Relaxed crystal structures

CaPt4Sn12 (Im-3), relaxed in r2SCAN:
{"group": "Im-3", "cell": {"a": 9.47}, "sites": [["Ca", "2a", 0, 0, 0], ["Pt", "8c", 0.25, 0.25, 0.25], ["Sn", "24g", 0, 0.1578, 0.3432]]}

Sn4O7F (Imm2), relaxed in r2SCAN:
{"group": "Imm2", "cell": {"a": 6.757, "b": 6.554, "c": 6.959}, "sites": [["Sn", "2a", 0, 0, 0.985], ["Sn", "2b", 0, 0.5, 0.0186], ["Sn", "4d", 0, 0.2612, 0.5209], ["F", "2a", 0, 0, 0.3075], ["O", "2a", 0, 0, 0.6889], ["O", "2b", 0, 0.5, 0.3208], ["O", "2b", 0, 0.5, 0.7138], ["O", "8e", 0.3055, 0.2507, 0.5078]]}

MgAuSn (F-43m), relaxed in r2SCAN:
{"group": "F-43m", "cell": {"a": 6.436}, "sites": [["Mg", "4b", 0.5, 0.5, 0.5], ["Au", "4c", 0.25, 0.25, 0.25], ["Sn", "4a", 0, 0, 0]]}

Sn2PSe (R-3m), relaxed in r2SCAN:
{"group": "R-3m", "cell": {"a": 4.051, "c": 20.245}, "sites": [["P", "3a", 0, 0, 0], ["Se", "3b", 0, 0, 0.5], ["Sn", "6c", 0, 0, 0.2573]]}

Sn6ON7 (R3m), relaxed in r2SCAN:
{"group": "R3m", "cell": {"a": 6.441, "c": 15.891}, "sites": [["Sn", "3a", 0, 0, 0.122], ["Sn", "3a", 0, 0, 0.877], ["Sn", "3a", 0, 0, 0.5004], ["Sn", "9b", 0.5024, 0.4976, 0.003], ["O", "3a", 0, 0, 0.2616], ["N", "3a", 0, 0, 0.7432], ["N", "9b", 0.1814, 0.8186, 0.0783], ["N", "9b", 0.8197, 0.1803, 0.9209]]}

LuMgAu2Sn2 (P-4m2), relaxed in r2SCAN:
{"group": "P-4m2", "cell": {"a": 4.62, "c": 6.556}, "sites": [["Mg", "1a", 0, 0, 0], ["Lu", "1c", 0.5, 0.5, 0.5], ["Sn", "1b", 0.5, 0.5, 0], ["Sn", "1d", 0, 0, 0.5], ["Au", "2g", 0, 0.5, 0.2413]]}

CaAuSn (F-43m), relaxed in r2SCAN:
{"group": "F-43m", "cell": {"a": 6.783}, "sites": [["Ca", "4b", 0.5, 0.5, 0.5], ["Au", "4c", 0.25, 0.25, 0.25], ["Sn", "4a", 0, 0, 0]]}

Sn8O15F (Pmm2), no spin, relaxed in r2SCAN:
{"group": "Pmm2", "cell": {"a": 6.748, "b": 6.483, "c": 6.838}, "sites": [["Sn", "1a", 0, 0, 0.98], ["Sn", "1b", 0, 0.5, 0.0107], ["Sn", "1c", 0.5, 0, 0.4993], ["Sn", "1d", 0.5, 0.5, 0.4983], ["Sn", "2g", 0, 0.2605, 0.5123], ["Sn", "2h", 0.5, 0.2495, 0], ["F", "1a", 0, 0, 0.2997], ["O", "1a", 0, 0, 0.6817], ["O", "1b", 0, 0.5, 0.3126], ["O", "1b", 0, 0.5, 0.7065], ["O", "1c", 0.5, 0, 0.805], ["O", "1c", 0.5, 0, 0.1942], ["O", "1d", 0.5, 0.5, 0.8047], ["O", "1d", 0.5, 0.5, 0.1929], ["O", "4i", 0.3034, 0.2487, 0.4974], ["O", "4i", 0.1921, 0.2471, 0.0028]]}

LaSnF (P4/nmm), relaxed in r2SCAN:
{"group": "P4/nmm", "origin": 2, "cell": {"a": 4.361, "c": 7.938}, "sites": [["F", "2a", 0.75, 0.25, 0], ["Sn", "2b", 0.75, 0.25, 0.5], ["La", "2c", 0.25, 0.25, 0.1864]]}

LuPtSn (F-43m), relaxed in r2SCAN:
{"group": "F-43m", "cell": {"a": 6.532}, "sites": [["Lu", "4b", 0.5, 0.5, 0.5], ["Pt", "4c", 0.25, 0.25, 0.25], ["Sn", "4a", 0, 0, 0]]}

LuPtSn (F-43m), relaxed in LDA:
{"group": "F-43m", "cell": {"a": 6.423}, "sites": [["Lu", "4b", 0.5, 0.5, 0.5], ["Pt", "4c", 0.25, 0.25, 0.25], ["Sn", "4a", 0, 0, 0]]}

MgCuSn (F-43m), relaxed in r2SCAN:
{"group": "F-43m", "cell": {"a": 6.175}, "sites": [["Mg", "4b", 0.5, 0.5, 0.5], ["Cu", "4c", 0.25, 0.25, 0.25], ["Sn", "4a", 0, 0, 0]]}

Ir4Sn7Ge (P-43m), relaxed in r2SCAN:
{"group": "P-43m", "cell": {"a": 6.32}, "sites": [["Ge", "1a", 0, 0, 0], ["Sn", "1b", 0.5, 0.5, 0.5], ["Sn", "3c", 0, 0.5, 0.5], ["Sn", "3d", 0.5, 0, 0], ["Ir", "4e", 0.2425, 0.2425, 0.2425]]}
